Relaxed surfaces of YPaSb2 (P4/nmm)

Miller indices refer to the conventional cell with roughly a = 4.4 Å, c = 12.4 Å. A slab's termination, or an adsorbate's site, needn't be the most stable one. Unless it was free, the lattice is the bulk crystal's, which may come from another functional.

A (001) slab (4 Pa, 8 Sb and 4 Y atoms), relaxed in RPBE:
16
Lattice="4.4018 0 0 0 8.8035 0 0 0 24.9541" pbc="T T F"
Sb 3.301 3.301 7.672
Sb 3.301 7.703 7.672
Y 1.1 1.1 7.958
Y 1.1 5.502 7.958
Pa 3.301 3.301 10.869
Pa 3.301 7.703 10.869
Sb 1.1 1.1 10.966
Sb 1.1 5.502 10.966
Sb 3.301 3.302 13.988
Sb 3.301 7.704 13.988
Pa 1.1 1.101 14.085
Pa 1.1 5.503 14.085
Y 3.301 3.302 16.996
Y 3.301 7.704 16.996
Sb 1.1 1.101 17.282
Sb 1.1 5.503 17.282

A (001) slab with H added as an adsorbate (1 H, 8 Pa, 16 Sb and 8 Y atoms), relaxed in RPBE with the first 16 atoms held:
33
Lattice="8.8035 0 0 0 8.8035 0 0 0 24.9541" pbc="T T F"
Sb 3.301 3.301 6.422
Sb 7.703 3.301 6.422
Sb 3.301 7.703 6.422
Sb 7.703 7.703 6.422
Y 1.1 1.1 6.708
Y 5.502 1.1 6.708
Y 1.1 5.502 6.708
Y 5.502 5.502 6.708
Pa 3.301 3.301 9.619
Pa 7.703 3.301 9.619
Pa 3.301 7.703 9.619
Pa 7.703 7.703 9.619
Sb 1.1 1.1 9.716
Sb 5.502 1.1 9.716
Sb 1.1 5.502 9.716
Sb 5.502 5.502 9.716
Sb 3.301 3.304 12.724
Sb 3.301 7.699 12.724
Pa 1.096 1.1 12.84
Pa 5.505 1.1 12.84
Sb 7.703 3.29 12.797
Pa 1.09 5.501 12.82
Pa 5.512 5.501 12.819
Sb 7.703 7.713 12.798
Y 3.299 3.117 15.729
Y 3.299 7.889 15.728
Y 7.701 3.587 15.879
Sb 1.362 5.503 15.893
Sb 5.236 5.503 15.891
Y 7.701 7.417 15.88
Sb 0.956 1.101 16.016
Sb 5.642 1.101 16.016
H 7.703 5.499 16.966

A (001) slab with H added as an adsorbate (1 H, 8 Pa, 16 Sb and 8 Y atoms), relaxed in RPBE with the first 16 atoms held:
33
Lattice="8.8035 0 0 0 8.8035 0 0 0 24.9541" pbc="T T F"
Sb 3.301 3.301 6.422
Sb 7.703 3.301 6.422
Sb 3.301 7.703 6.422
Sb 7.703 7.703 6.422
Y 1.1 1.1 6.708
Y 5.502 1.1 6.708
Y 1.1 5.502 6.708
Y 5.502 5.502 6.708
Pa 3.301 3.301 9.619
Pa 7.703 3.301 9.619
Pa 3.301 7.703 9.619
Pa 7.703 7.703 9.619
Sb 1.1 1.1 9.716
Sb 5.502 1.1 9.716
Sb 1.1 5.502 9.716
Sb 5.502 5.502 9.716
Sb 3.304 3.301 12.738
Pa 1.095 1.092 12.823
Pa 5.511 1.093 12.824
Sb 7.706 3.301 12.751
Pa 1.095 5.509 12.823
Pa 5.511 5.508 12.824
Sb 3.304 7.702 12.751
Sb 7.705 7.702 12.844
Y 3.317 3.301 15.759
Y 7.721 3.301 15.773
Y 3.317 7.702 15.773
Sb 1.139 1.121 15.968
Sb 5.497 1.122 15.97
Sb 1.139 5.479 15.968
Sb 5.497 5.479 15.97
Y 7.72 7.702 16.178
H 7.747 7.696 18.164

A (001) slab with CO added as an adsorbate (1 C, 1 O, 8 Pa, 16 Sb and 8 Y atoms), relaxed in RPBE with the first 16 atoms held:
34
Lattice="8.8035 0 0 0 8.8035 0 0 0 24.9541" pbc="T T F"
Sb 3.301 3.301 6.422
Sb 7.703 3.301 6.422
Sb 3.301 7.703 6.422
Sb 7.703 7.703 6.422
Y 1.1 1.1 6.708
Y 5.502 1.1 6.708
Y 1.1 5.502 6.708
Y 5.502 5.502 6.708
Pa 3.301 3.301 9.619
Pa 7.703 3.301 9.619
Pa 3.301 7.703 9.619
Pa 7.703 7.703 9.619
Sb 1.1 1.1 9.716
Sb 5.502 1.1 9.716
Sb 1.1 5.502 9.716
Sb 5.502 5.502 9.716
Sb 3.301 3.3 12.738
Sb 7.703 3.3 12.729
Sb 3.301 7.702 12.738
Sb 7.703 7.702 12.738
Pa 1.096 1.103 12.84
Pa 5.506 1.103 12.84
Pa 1.095 5.496 12.84
Pa 5.506 5.496 12.84
Y 3.301 3.301 15.747
Y 7.703 7.702 15.747
Y 7.703 3.301 15.785
Y 3.302 7.702 15.751
Sb 1.108 1.093 16.026
Sb 5.495 1.093 16.026
Sb 1.108 5.509 16.027
Sb 5.495 5.509 16.027
C 7.711 3.291 18.306
O 7.716 3.286 19.454

A (001) slab (8 Pa, 16 Sb and 8 Y atoms), relaxed in RPBE with the first 16 atoms held:
32
Lattice="8.8035 0 0 0 8.8035 0 0 0 24.9541" pbc="T T F"
Sb 3.301 3.301 6.422
Sb 7.703 3.301 6.422
Sb 3.301 7.703 6.422
Sb 7.703 7.703 6.422
Y 1.1 1.1 6.708
Y 5.502 1.1 6.708
Y 1.1 5.502 6.708
Y 5.502 5.502 6.708
Pa 3.301 3.301 9.619
Pa 7.703 3.301 9.619
Pa 3.301 7.703 9.619
Pa 7.703 7.703 9.619
Sb 1.1 1.1 9.716
Sb 5.502 1.1 9.716
Sb 1.1 5.502 9.716
Sb 5.502 5.502 9.716
Sb 3.301 3.3 12.737
Sb 7.703 3.3 12.736
Sb 3.301 7.702 12.737
Sb 7.703 7.702 12.737
Pa 1.1 1.099 12.836
Pa 5.502 1.099 12.835
Pa 1.1 5.5 12.836
Pa 5.502 5.501 12.836
Y 3.301 3.301 15.744
Y 7.703 3.301 15.743
Y 3.302 7.702 15.745
Y 7.703 7.702 15.744
Sb 1.1 1.1 16.029
Sb 5.503 1.1 16.029
Sb 1.101 5.502 16.03
Sb 5.502 5.502 16.03
